Relaxed structures from a DFT study of interstitial H in amorphous Ga-Zn oxide (Ga:Zn = 5:1)

They can include metastable forms and reference structures, such as a clean host or a free molecule. Learned potentials proposed many of the starting structures, and made any amorphous part.

A periodic cell (Ga60HO102Zn12, charge -1), relaxed in HSE06:
175
Lattice="12.7802 0 0 0 12.7802 0 0 0 12.7802" pbc="T T T"
O 10.013 12.551 0.061
Ga 9.302 10.753 0.22
O 0.792 2.546 0.294
O 0.305 9.813 0.4
O 3.208 1.429 0.506
Ga 0.504 7.974 0.496
Ga 5.086 8.522 0.484
O 10.988 4.523 0.552
Zn 8.276 7.357 0.577
O 5.893 12.711 0.627
Ga 11.859 2.889 0.815
O 6.94 4.213 0.797
O 2.654 4.768 0.905
O 9.454 9.075 0.943
Ga 4.105 12.68 0.943
Ga 1.457 11.069 1.007
O 8.435 1.565 1.151
O 4.523 6.989 1.245
Ga 5.753 5.569 1.304
Zn 2.376 2.979 1.506
O 11.944 7.26 1.543
O 1.892 7.484 1.517
O 8.342 11.659 1.762
O 11.244 1.507 1.912
Ga 9.745 0.27 1.979
Ga 7.655 3.05 1.969
Ga 6.917 0.222 2.119
Ga 3.101 6.103 2.089
Ga 10.458 8.2 2.149
O 5.3 9.462 2.121
O 1.267 12.571 2.128
Ga 11.363 5.538 2.211
O 9.653 6.509 2.25
O 7.084 6.617 2.209
O 2.346 10.008 2.262
O 12.368 3.904 2.485
O 11.053 11.716 2.526
Ga 12.386 0.205 2.691
O 6.341 1.961 2.693
O 4.619 4.993 2.703
O 3.997 12.205 2.707
O 8.825 4.017 2.991
Ga 3.997 10.389 3.054
Ga 1.921 8.409 3.174
Zn 6.235 8.089 3.301
O 2.193 2.464 3.446
Ga 8.329 5.815 3.434
Zn 7.951 10.743 3.52
Zn 2.524 0.403 3.618
O 9.228 1 3.665
Zn 9.989 2.718 3.798
O 2.441 6.638 3.768
O 10.646 8.952 3.817
Ga 0.277 2.972 3.92
O 6.88 12.358 3.863
O 7.809 8.955 4.018
O 11.553 6.048 4.077
O 12.652 1.195 4.217
Ga 10.9 10.805 4.152
O 0.525 8.798 4.263
Ga 5.763 1.945 4.444
Ga 5.157 5.247 4.452
O 3.21 9.399 4.483
O 5.142 7.128 4.644
O 6.979 5.079 4.745
H 5.252 10.589 4.711
O 4.736 3.41 4.759
Ga 11.94 7.736 4.866
O 9.328 11.221 4.948
O 12.435 11.399 4.855
O 4.581 0.646 5.021
Ga 2.899 3.308 5.05
O 11.217 3.375 5.068
O 1.063 4.222 5.073
O 8.907 6.69 5.093
Ga 8.595 0.293 5.28
Zn 1.324 10.362 5.251
Ga 8.995 8.563 5.403
Ga 5.681 11.935 5.445
O 1.932 12.399 5.394
Ga 1.929 6.148 5.458
O 7.231 1.959 5.556
Ga 12.078 5.011 5.598
Ga 4.173 8.296 5.677
Ga 0.064 0.156 5.854
O 3.371 5.027 5.96
O 0.23 6.582 6.046
Ga 7.859 5.746 6.256
O 10.786 8.329 6.26
O 2.762 2.154 6.448
O 7.305 12.188 6.403
Ga 3.256 0.352 6.519
O 9.928 0.991 6.454
O 2.677 7.538 6.486
O 12.765 1.824 6.776
Ga 11.046 2.598 6.812
Ga 7.103 2.971 7.044
O 5.052 9.073 6.986
O 8.097 9.18 6.955
O 4.589 12.015 7.107
O 8.446 4.274 7.178
O 1.007 9.947 7.171
O 11.621 4.426 7.343
O 11.931 12.2 7.429
Ga 7.954 10.931 7.53
O 5.638 4.04 7.624
O 6.984 6.723 7.563
Ga 3.831 4.587 7.715
Ga 1.674 8.357 7.752
Ga 1.426 2.149 7.871
Ga 6.472 8.574 7.949
Ga 11.218 8.039 8.035
O 2.088 0.394 8.099
Ga 10.405 0.239 8.208
Ga 12.539 10.736 8.287
O 2.35 3.758 8.401
O 0.177 7.569 8.546
O 7.625 2.213 8.621
O 10.415 2.184 8.56
Ga 6.196 5.535 8.742
O 6.577 10.494 8.716
O 9.242 11.599 8.672
Ga 5.091 11.596 8.823
O 4.407 5.906 8.914
O 10.373 6.639 8.862
O 11.129 9.659 8.896
Ga 11.6 5.262 8.986
Zn 8.877 3.684 9.129
O 2.513 8.188 9.372
O 0.403 2.538 9.584
Ga 2.058 12.208 9.645
O 5.807 8.065 9.732
O 3.498 11.03 9.679
O 5.31 0.376 9.801
O 8.459 8.739 9.877
O 0.653 11.033 9.879
O 11.238 0.338 10.027
Ga 6.713 1.512 9.986
O 7.426 5.106 10.007
O 0.402 5.344 9.98
Ga 9.596 10.254 10.019
Ga 11.44 2.241 10.131
Ga 1.54 3.909 10.069
Zn 8.847 6.862 10.111
Ga 4.054 7.473 10.145
O 10.593 4.208 10.175
Ga 1.192 7.051 10.203
O 2.412 0.784 10.809
Ga 6.902 9.231 10.903
Zn 4.024 1.868 10.998
O 5.762 2.733 10.989
O 2.776 6.343 11.042
O 7.943 0.698 11.08
O 2.907 3.52 11.167
Zn 12.65 9.789 11.222
O 5.685 10.63 11.325
Ga 3.883 10.446 11.377
O 10.844 10.565 11.427
O 0.195 7.87 11.472
O 8.248 10.654 11.496
Ga 6.742 4.163 11.641
O 8.538 3.372 11.651
Ga 11.46 12.358 11.667
O 3.908 8.681 11.81
Zn 6.836 12.071 11.796
Ga 9.869 4.674 11.902
O 9.112 6.316 11.927
O 10.927 2.129 11.955
Ga 3.486 5.012 12.057
O 5.294 5.314 12.141
Ga 9.094 1.601 12.165
Ga 1.538 1.03 12.397
O 6.753 8.277 12.517
O 0.33 12.425 12.459
O 3.076 11.424 12.747
